Relaxed surfaces of ThCaSi2 (C2/c)

Miller indices refer to the conventional cell with roughly a = 7.9 Å, b = 8.9 Å, c = 10.8 Å, beta = 90.2°. A slab's termination, or an adsorbate's site, needn't be the most stable one. Unless it was free, the lattice is the bulk crystal's, which may come from another functional.

A (001) slab (4 Ca, 8 Si and 4 Th atoms), relaxed in RPBE:
16
Lattice="6.0018 0 0 -0.7042 5.9603 0 0 0 24.2132" pbc="T T F"
Ca 1.185 3.041 7.865
Th 4.531 0.029 7.965
Si 1.525 0.028 8.558
Si 4.185 3.035 8.585
Si 2.829 1.499 10.088
Si 5.469 4.497 10.218
Th 5.815 1.497 10.857
Ca 2.468 4.475 10.945
Ca 2.829 1.485 13.269
Th -0.518 4.463 13.356
Si -0.171 1.464 13.995
Si 2.469 4.461 14.126
Si 1.113 2.925 15.628
Si 3.772 5.932 15.655
Th 0.766 5.932 16.249
Ca 4.112 2.92 16.349

A (001) slab with N added as an adsorbate (4 Ca, 1 N, 8 Si and 4 Th atoms), relaxed in RPBE with the first 8 atoms held:
17
Lattice="6.0018 0 0 -0.7042 5.9603 0 0 0 24.2132" pbc="T T F"
Ca 1.185 3.041 6.615
Th 4.531 0.029 6.715
Si 1.525 0.028 7.308
Si 4.185 3.035 7.335
Si 2.829 1.499 8.838
Si 5.469 4.497 8.968
Th 5.815 1.497 9.607
Ca 2.468 4.475 9.695
Ca 2.869 1.47 11.964
Th 5.457 4.458 12.107
Si -0.096 1.471 12.718
Si 2.462 4.454 12.867
Si 4.456 0.047 14.337
Si 0.948 3.092 14.328
Th 1.451 0.184 15.085
Ca 3.915 2.986 15.195
N 1.712 2.267 15.692

A (001) slab (4 Ca, 8 Si and 4 Th atoms), relaxed in r2SCAN:
16
Lattice="5.9648 0 0 -0.7151 5.9218 0 0 0 24.139" pbc="T T F"
Ca 2.865 1.526 7.875
Th -0.506 4.48 7.942
Si -0.153 1.52 8.563
Si 2.508 4.484 8.585
Si 1.156 2.974 10.065
Si 4.503 0.013 10.19
Th 0.787 5.918 10.832
Ca 4.135 2.973 10.91
Ca 1.133 2.97 13.229
Th 4.482 0.025 13.307
Si 1.48 0.008 13.949
Si 4.112 2.969 14.074
Si 2.761 1.459 15.554
Si 5.422 4.423 15.576
Th 5.775 1.463 16.197
Ca 2.404 4.417 16.264

A (110) slab (8 Ca, 16 Si and 8 Th atoms), relaxed in r2SCAN with the first 16 atoms held:
32
Lattice="5.9648 0 0 -0.0189 10.8643 0 0 0 26.0071" pbc="T T F"
Si 2.775 3.431 10.77
Th 5.768 4.218 10.773
Ca 2.805 6.602 10.767
Si 5.774 7.281 10.764
Si 1.119 8.86 12.229
Ca 4.105 9.686 12.241
Ca 1.126 1.167 12.264
Si 4.112 1.993 12.275
Si 5.422 3.572 13.741
Ca 2.426 4.251 13.737
Th 5.428 6.635 13.732
Si 2.456 7.422 13.735
Th 3.754 1.199 15.224
Si 0.765 1.84 15.213
Si 3.751 9.001 15.214
Th 0.762 9.642 15.202
Ca 3.007 4.26 7.823
Si 0.029 3.602 7.885
Th -0.008 6.663 7.863
Si 2.993 7.44 7.883
Si 1.456 1.935 9.207
Si 4.428 8.974 9.196
Th 4.469 1.221 9.343
Th 1.454 9.636 9.33
Th 5.086 4.215 16.64
Ca 2.122 6.614 16.718
Si 5.091 7.383 16.736
Si 2.091 3.406 16.771
Si 3.57 2.033 18.103
Si 0.52 8.885 18.054
Ca 0.571 1.134 18.185
Ca 3.521 9.635 18.189

A (11-1) slab (8 Ca, 16 Si and 8 Th atoms), relaxed in r2SCAN:
32
Lattice="5.9648 0 0 -0.734 12.3632 0 0 0 25.2142" pbc="T T F"
Si 0.41 4.282 7.887
Ca 4.789 6.968 7.94
Ca 3.389 3.688 8.132
Si 1.783 6.253 8.345
Si 1.322 11.285 9.187
Th 0.475 1.619 9.373
Th 4.321 10.74 9.514
Si 3.438 0.897 9.666
Si 3.146 5.842 10.354
Th 1.459 8.508 10.41
Th 0.159 5.088 10.761
Si 4.456 7.954 10.775
Si 4.806 0.369 11.738
Ca 3.136 3.013 11.915
Ca 1.098 11.985 12.114
Si 0.179 2.404 12.239
Si -0.198 7.133 12.976
Ca 4.114 9.915 13.1
Ca 2.81 6.523 13.299
Si 1.14 9.168 13.476
Si 1.49 1.583 14.439
Th -0.178 4.449 14.453
Th 4.487 1.029 14.804
Si 2.8 3.695 14.86
Si 2.507 8.64 15.548
Th 0.89 11.16 15.7
Th 5.47 7.917 15.841
Si 3.89 10.615 16.027
Si 4.163 3.284 16.869
Ca 2.557 5.849 17.082
Ca 1.157 2.569 17.274
Si 5.536 5.255 17.327

A (22-1) slab (16 Ca, 32 Si and 16 Th atoms), relaxed in r2SCAN:
64
Lattice="5.9648 0 0 -0.753 22.5099 0 0 0 25.2425" pbc="T T F"
Si 3.712 5.306 7.896
Si 0.458 16.33 7.926
Si 4.646 22.185 7.905
Si 2.005 10.762 7.974
Ca 3.404 15.746 8.01
Ca 1.663 21.435 7.983
Th 0.71 4.56 8.107
Th 5.003 10.145 8.075
Ca 3.791 2.213 8.637
Si 5.116 7.167 8.587
Ca 4.742 19.111 8.581
Th 2.134 7.772 8.73
Th 0.446 13.4 8.678
Si 0.829 1.45 8.8
Si 3.41 12.608 8.799
Si 1.748 18.221 8.8
Si 2.148 0.274 10.721
Si 4.797 11.63 10.693
Si 3.113 17.29 10.659
Si 0.624 5.806 10.759
Ca 3.567 5.192 10.92
Th 0.126 16.491 10.891
Th 4.409 22.097 10.855
Ca 1.828 10.82 10.965
Th 0.483 2.92 11.496
Ca 4.852 8.549 11.459
Ca 3.119 14.185 11.499
Th 1.445 19.789 11.477
Si 4.425 19.144 11.644
Si 3.448 2.138 11.699
Si 1.881 7.757 11.719
Si 0.159 13.534 11.651
Si 4.78 1.178 13.523
Si 3.213 6.797 13.543
Si 1.483 12.301 13.598
Si -0.216 17.911 13.591
Th 0.213 6.015 13.746
Ca 2.789 17.259 13.744
Ca 1.809 0.386 13.784
Th 4.463 11.656 13.766
Ca 3.094 3.743 14.322
Ca 4.08 20.625 14.277
Th 1.499 9.348 14.387
Th -0.183 14.954 14.352
Si 0.072 3.129 14.484
Si 4.513 8.661 14.522
Si 1.111 19.815 14.549
Si 2.795 14.155 14.584
Si -0.133 7.485 16.443
Si 4.16 13.224 16.443
Si 2.498 18.837 16.444
Th 4.527 1.163 16.513
Ca 2.87 6.722 16.606
Th -0.503 18.045 16.565
Si 1.545 1.768 16.655
Ca 1.166 12.334 16.662
Th -0.014 4.375 17.136
Ca 2.504 15.699 17.233
Th 0.905 21.3 17.168
Si 2.949 3.629 17.346
Si 1.262 9.26 17.338
Ca 4.245 10.01 17.26
Si 5.45 15.115 17.316
Si 3.903 20.683 17.269
